Relaxed structures: Cmc21 HfGeTe4(010) on Pa-3 FeS2(100)

2 cells of HfGeTe4(010) on 3 of FeS2(100), with [100] along [011]; the film is strained by +3.6% and −4.3% in the plane and +0.7% along its normal. The learned potential PET-MAD placed the film on the substrate, for up to three pairs of terminations. DFT then relaxed up to 6 Å on each side of the interface, with the rest of the substrate held and the rest of the film rigid, and the same atoms of each slab alone.

The interface (54 Fe, 12 Ge, 12 Hf, 108 S and 48 Te atoms), relaxed in r2SCAN+rVV10:
234
Lattice="5.3892 5.3892 0 -10.7784 5.3892 0 0 0 61.44" pbc="T T F"
S -0.646 2.061 6.581
S -7.442 4.755 6.585
S -2.053 4.755 6.585
S 3.337 4.755 6.585
S -6.035 7.45 6.581
S -0.646 7.45 6.581
Fe -0.049 0.066 7.301
Fe -2.644 2.758 7.302
Fe 2.745 2.758 7.302
Fe -5.438 5.455 7.301
Fe -0.049 5.455 7.301
Fe -2.644 8.147 7.302
S -4.759 3.357 7.719
S 0.63 3.357 7.719
S -8.715 6.05 7.721
S -3.325 6.05 7.721
S 2.064 6.05 7.721
S -4.759 8.746 7.719
S -0.619 0.629 9.253
S -2.073 3.322 9.253
S 3.316 3.322 9.253
S -6.009 6.018 9.253
S -0.619 6.018 9.253
S -2.073 8.711 9.253
Fe -0.005 2.689 9.864
Fe -8.074 5.382 9.866
Fe -2.685 5.382 9.866
Fe 2.704 5.382 9.866
Fe -5.394 8.078 9.864
Fe -0.005 8.078 9.864
S -3.321 2.064 10.481
S -4.76 4.759 10.481
S 0.629 4.759 10.481
S -8.711 7.453 10.481
S -3.321 7.453 10.481
S -4.76 10.148 10.481
S -0.619 2.075 11.925
S -7.465 4.77 11.925
S -2.076 4.77 11.925
S 3.314 4.77 11.925
S -6.008 7.465 11.925
S -0.619 7.465 11.925
Fe 0 0 12.544
Fe -2.695 2.695 12.544
Fe 2.695 2.695 12.544
Fe -5.389 5.389 12.544
Fe 0 5.389 12.544
Fe -2.695 8.084 12.544
S -4.77 3.314 13.163
S 0.619 3.314 13.163
S -8.703 6.008 13.163
S -3.314 6.008 13.163
S 2.075 6.008 13.163
S -4.77 8.703 13.163
S -0.619 0.619 14.619
S -2.075 3.314 14.619
S 3.314 3.314 14.619
S -6.008 6.008 14.619
S -0.619 6.008 14.619
S -2.075 8.703 14.619
Fe -5.389 2.695 15.238
Fe 0 2.695 15.238
Fe -8.084 5.389 15.238
Fe -2.695 5.389 15.238
Fe 2.695 5.389 15.238
Fe -5.389 8.084 15.238
S -3.314 2.075 15.857
S 2.075 2.075 15.857
S -4.77 4.77 15.857
S 0.619 4.77 15.857
S -3.314 7.465 15.857
S -4.77 10.159 15.857
S -0.619 2.075 17.314
S -7.465 4.77 17.314
S -2.076 4.77 17.314
S 3.314 4.77 17.314
S -6.008 7.465 17.314
S -0.619 7.465 17.314
Fe 0 0 17.933
Fe -2.695 2.695 17.933
Fe 2.695 2.695 17.933
Fe -5.389 5.389 17.933
Fe 0 5.389 17.933
Fe -2.695 8.084 17.933
S -4.77 3.314 18.552
S 0.619 3.314 18.552
S -8.703 6.008 18.552
S -3.314 6.008 18.552
S 2.075 6.008 18.552
S -4.77 8.703 18.552
S -0.619 0.619 20.009
S -2.075 3.314 20.009
S 3.314 3.314 20.009
S -6.008 6.008 20.009
S -0.619 6.008 20.009
S -2.075 8.703 20.009
Fe -5.389 2.695 20.628
Fe 0 2.695 20.628
Fe -8.084 5.389 20.628
Fe -2.695 5.389 20.628
Fe 2.695 5.389 20.628
Fe -5.389 8.084 20.628
S -3.314 2.075 21.247
S 2.075 2.075 21.247
S -4.77 4.77 21.247
S 0.619 4.77 21.247
S -3.314 7.465 21.247
S -4.77 10.159 21.247
S -0.619 2.075 22.703
S -7.465 4.77 22.703
S -2.076 4.77 22.703
S 3.314 4.77 22.703
S -6.008 7.465 22.703
S -0.619 7.465 22.703
Fe 0 0 23.322
Fe -2.695 2.695 23.322
Fe 2.695 2.695 23.322
Fe -5.389 5.389 23.322
Fe 0 5.389 23.322
Fe -2.695 8.084 23.322
S -4.77 3.314 23.941
S 0.619 3.314 23.941
S -8.703 6.008 23.941
S -3.314 6.008 23.941
S 2.075 6.008 23.941
S -4.77 8.703 23.941
S -0.626 0.622 25.389
S -2.074 3.315 25.408
S -6.015 6.011 25.383
S -0.623 6.004 25.393
S -7.461 8.704 25.38
S -2.07 8.703 25.383
Fe -0.004 2.692 26.023
Fe -8.087 5.387 26.012
Fe -2.697 5.383 26.021
Fe 2.698 5.381 26.007
Fe -5.387 8.082 26.012
Fe -0.004 8.074 26.003
S -3.313 2.067 26.648
S -4.769 4.759 26.617
S 0.616 4.758 26.634
S -8.707 7.451 26.623
S -3.325 7.456 26.621
S -4.761 10.15 26.624
S -7.467 4.738 28.134
S 3.345 4.727 28.083
S -6.011 7.43 28.138
S -0.645 7.43 28.089
S -0.621 2.049 28.169
S -2.081 4.745 28.173
Fe -5.361 5.327 28.584
Fe -8.108 8.02 28.589
Fe -2.747 8.026 28.593
Fe -5.34 10.718 28.602
Fe -2.74 2.646 28.733
Fe 0.034 5.347 28.669
S -4.835 3.343 29.265
S 0.683 3.321 29.295
S -8.712 6.044 29.319
S 2.112 5.967 29.282
S -3.366 6.053 29.276
S -4.747 8.743 29.316
Te -2.462 2.986 31.333
Te -0.08 5.811 31.272
Te -4.333 4.696 32.545
Te -1.752 7.501 32.613
Te 3.309 5.135 32.831
Te 0.643 2.447 32.865
Hf 1.151 7.329 33.438
Hf -1.557 4.649 33.502
Te -7.676 5.346 34.505
Te -4.991 8.036 34.505
Ge -0.422 0.792 34.637
Ge 2.286 3.495 34.663
Ge -5.817 3.503 35.317
Ge -3.143 6.198 35.325
Te -2.275 2.638 35.485
Te 0.434 5.36 35.489
Hf -6.957 7.322 36.546
Hf -4.27 10.021 36.535
Te -4.784 5.154 37.119
Te -2.089 7.848 37.119
Te 0.998 2.071 37.422
Te 3.693 4.766 37.422
Te -8.088 5.746 38.745
Te -5.394 8.441 38.745
Te -1.354 4.402 39.372
Te 1.341 7.096 39.372
Te -5.727 3.436 40.695
Te -3.032 6.13 40.695
Te -0.746 1.103 41.001
Te 1.949 3.797 41.001
Hf -2.912 3.269 41.574
Hf -0.217 5.964 41.574
Te -6.327 6.675 42.669
Te -3.633 9.37 42.669
Ge 0.919 2.143 42.795
Ge 3.614 4.837 42.795
Ge -4.464 4.849 43.476
Ge -1.769 7.544 43.476
Te -0.936 3.983 43.6
Te 1.758 6.677 43.6
Hf -8.306 5.96 44.694
Hf -5.611 8.655 44.694
Te -6.131 3.806 45.271
Te -3.437 6.501 45.271
Te -0.349 0.724 45.574
Te 2.345 3.418 45.574
Te -6.741 7.093 46.897
Te -4.046 9.788 46.897
Te -2.701 3.054 47.524
Te -0.007 5.749 47.524
Te -4.38 4.783 48.847
Te -1.685 7.477 48.847
Te 0.601 2.45 49.153
Te 3.296 5.144 49.153
Hf -1.565 4.617 49.725
Hf 1.13 7.311 49.725
Te -7.662 5.326 50.762
Te -4.968 8.02 50.762
Ge -0.43 0.786 50.939
Ge 2.264 3.481 50.939
Ge -5.81 3.484 51.603
Ge -3.116 6.178 51.603
Te -2.273 2.629 51.754
Te 0.422 5.324 51.754
Hf -6.961 7.32 52.789
Hf -4.266 10.014 52.789
Te -4.773 5.14 53.397
Te -2.078 7.835 53.397
Te 1.007 2.054 53.727
Te 3.702 4.748 53.727
Te -8.038 5.697 54.957
Te -5.344 8.392 54.957

The strained slab of Cmc21 HfGeTe4(010) alone (12 Ge, 12 Hf and 48 Te atoms), relaxed in r2SCAN+rVV10:
72
Lattice="5.3892 5.3892 0 -10.7784 5.3892 0 0 0 38.4" pbc="T T F"
Te -2.662 2.991 7.364
Te 0.033 5.685 7.364
Te -4.394 4.728 8.58
Te -1.7 7.422 8.58
Te 0.586 2.445 8.924
Te 3.28 5.14 8.924
Hf -1.59 4.617 9.534
Hf 1.104 7.312 9.534
Te -7.697 5.329 10.567
Te -5.003 8.024 10.567
Ge -0.447 0.783 10.718
Ge 2.248 3.478 10.718
Ge -5.844 3.484 11.385
Ge -3.149 6.178 11.385
Te -2.298 2.626 11.561
Te 0.397 5.321 11.561
Hf -6.979 7.311 12.599
Hf -4.285 10.005 12.599
Te -4.805 5.14 13.178
Te -2.11 7.834 13.178
Te 0.977 2.057 13.48
Te 3.671 4.752 13.48
Te -8.11 5.732 14.803
Te -5.415 8.427 14.803
Te -1.375 4.388 15.431
Te 1.319 7.082 15.431
Te -5.748 3.422 16.753
Te -3.053 6.116 16.753
Te -0.767 1.089 17.059
Te 1.928 3.783 17.059
Hf -2.933 3.256 17.632
Hf -0.238 5.95 17.632
Te -6.348 6.661 18.727
Te -3.654 9.356 18.727
Ge 0.898 2.129 18.853
Ge 3.593 4.823 18.853
Ge -4.485 4.836 19.534
Ge -1.79 7.53 19.534
Te -0.957 3.969 19.658
Te 1.737 6.663 19.658
Hf -8.327 5.946 20.753
Hf -5.633 8.641 20.753
Te -6.152 3.792 21.329
Te -3.458 6.487 21.329
Te -0.37 0.71 21.632
Te 2.324 3.405 21.632
Te -6.762 7.08 22.955
Te -4.068 9.774 22.955
Te -2.723 3.04 23.582
Te -0.028 5.735 23.582
Te -4.401 4.769 24.905
Te -1.706 7.464 24.905
Te 0.58 2.436 25.211
Te 3.275 5.131 25.211
Hf -1.586 4.603 25.784
Hf 1.109 7.297 25.784
Te -7.683 5.312 26.82
Te -4.989 8.006 26.82
Ge -0.451 0.773 26.997
Ge 2.243 3.467 26.997
Ge -5.831 3.47 27.661
Ge -3.137 6.165 27.661
Te -2.294 2.615 27.812
Te 0.401 5.31 27.812
Hf -6.982 7.306 28.847
Hf -4.287 10 28.847
Te -4.794 5.126 29.456
Te -2.099 7.821 29.456
Te 0.986 2.04 29.786
Te 3.681 4.735 29.786
Te -8.059 5.683 31.015
Te -5.365 8.378 31.015
